Relaxed surfaces of Na5Ca2 (R-3m)

Miller indices refer to the conventional cell with roughly a = 3.8 Å, c = 65.3 Å. A slab's termination, or an adsorbate's site, needn't be the most stable one. Unless it was free, the lattice is the bulk crystal's, which may come from another functional.

A (0001) slab (2 Ca and 5 Na atoms, net moment 0.1 μB), relaxed in r2SCAN with the first 3 atoms held:
7
Lattice="3.8638 0 0 -1.9319 3.3462 0 0 0 33.7042" pbc="T T F"
Na 1.932 1.115 13.535
Na 0 0 16.593
Ca 0 2.231 19.783
Na 0 0 7.579
Na 0 2.231 10.548
Ca 1.932 1.115 22.994
Na 0 0 26.116

A (0001) slab (2 Ca and 5 Na atoms, net moment 0.1 μB), relaxed in r2SCAN with the first 3 atoms held:
7
Lattice="3.8638 0 0 -1.9319 3.3462 0 0 0 33.7491" pbc="T T F"
Na 1.932 1.115 13.58
Ca 0 0 16.77
Ca 0 2.231 19.991
Na 0 0 7.517
Na 0 2.231 10.505
Na 1.932 1.115 23.2
Na 0 0 26.245

A (10-17) slab (8 Ca and 20 Na atoms), relaxed in r2SCAN:
28
Lattice="3.8638 0 0 -1.9319 23.1012 0 0 0 24.5636" pbc="T T F"
Ca 1.932 5.485 7.421
Ca 0 8.812 7.55
Na 0 2.128 7.673
Na 0 21.991 7.713
Na 1.932 12.249 7.767
Na 0 15.522 7.825
Na 1.932 18.75 7.774
Na 1.932 3.154 10.634
Ca 0 6.494 10.6
Ca 1.932 9.897 10.715
Na 1.932 22.988 10.719
Na 0 13.29 10.846
Na 1.932 16.544 10.817
Na 0 19.768 10.763
Na 1.932 0.902 13.746
Na 0 4.157 13.717
Ca 1.932 7.549 13.849
Na 0 17.559 13.845
Na 1.932 20.78 13.8
Na 1.932 14.293 13.93
Ca 0 10.952 13.964
Na 0 1.924 16.739
Na 1.932 5.198 16.797
Na 0 21.797 16.79
Na 0 15.319 16.89
Na 1.932 18.556 16.851
Ca 0 8.635 17.013
Ca 1.932 11.961 17.143

A (10-14) slab (16 Ca and 40 Na atoms, net moment 0.1 μB), relaxed in r2SCAN:
56
Lattice="3.8638 0 0 0 44.3896 0 0 0 28.1315" pbc="T T F"
Na 0 0.074 7.846
Na 1.932 3.286 8.167
Na 1.932 25.481 8.361
Na 0 6.511 8.584
Na 0 28.675 8.649
Ca 1.932 9.881 8.81
Ca 1.932 32.052 8.844
Ca 0 13.16 9.384
Ca 0 35.334 9.367
Na 1.932 38.715 9.982
Na 1.932 16.536 10.062
Na 0 19.782 10.536
Na 0 41.947 10.456
Na 1.932 0.754 10.888
Na 1.932 22.963 10.962
Na 0 3.937 11.288
Na 0 26.148 11.411
Na 1.932 7.154 11.669
Na 1.932 29.363 11.736
Ca 0 10.458 12.1
Ca 0 32.66 12.127
Ca 1.932 36.012 12.644
Ca 1.932 13.816 12.667
Na 0 39.34 13.198
Na 0 17.15 13.256
Na 1.932 42.548 13.599
Na 1.932 20.367 13.686
Na 0 1.342 14.016
Na 0 23.544 14.116
Na 1.932 4.518 14.445
Na 1.932 26.727 14.532
Na 0 7.735 14.876
Na 0 29.935 14.934
Ca 1.932 11.069 15.464
Ca 1.932 33.263 15.487
Ca 0 14.427 16.032
Ca 0 36.615 16.004
Na 1.932 39.912 16.396
Na 1.932 17.731 16.463
Na 0 43.127 16.721
Na 0 20.948 16.843
Na 1.932 1.923 17.169
Na 1.932 24.132 17.243
Na 0 5.103 17.595
Na 0 27.328 17.676
Na 1.932 8.35 18.069
Na 1.932 30.56 18.149
Ca 0 11.725 18.748
Ca 0 33.941 18.765
Ca 1.932 15.004 19.322
Ca 1.932 37.223 19.287
Na 0 18.375 19.548
Na 0 40.6 19.482
Na 1.932 43.794 19.771
Na 1.932 21.599 19.965
Na 0 24.811 20.286

A (1 0 -1 10) slab (8 Ca and 20 Na atoms, net moment 0.1 μB), relaxed in r2SCAN with the first 10 atoms held:
28
Lattice="3.8638 0 0 0 24.4359 0 0 0 26.5258" pbc="T T F"
Na 1.932 12.082 11.253
Na 0 8.852 11.656
Ca 1.932 5.505 12.12
Ca 0 2.13 12.598
Na 1.932 23.218 13.061
Na 0 19.989 13.465
Na 1.932 16.799 13.847
Na 0 13.609 14.23
Na 1.932 10.38 14.633
Ca 0 7.032 15.097
Na 0 17.402 7.887
Na 1.932 14.071 8.072
Na 0 10.734 8.404
Na 1.932 7.379 8.81
Ca 0 3.912 9.19
Ca 1.932 0.605 9.621
Na 0 21.647 10.095
Na 1.932 18.548 10.714
Na 0 15.339 10.971
Ca 1.932 3.666 15.591
Na 0 0.28 15.915
Na 1.932 21.506 16.385
Na 0 18.248 16.685
Na 1.932 15 17.088
Na 0 11.786 17.474
Ca 1.932 8.481 18.106
Ca 0 5.19 18.534
Na 1.932 1.748 18.769
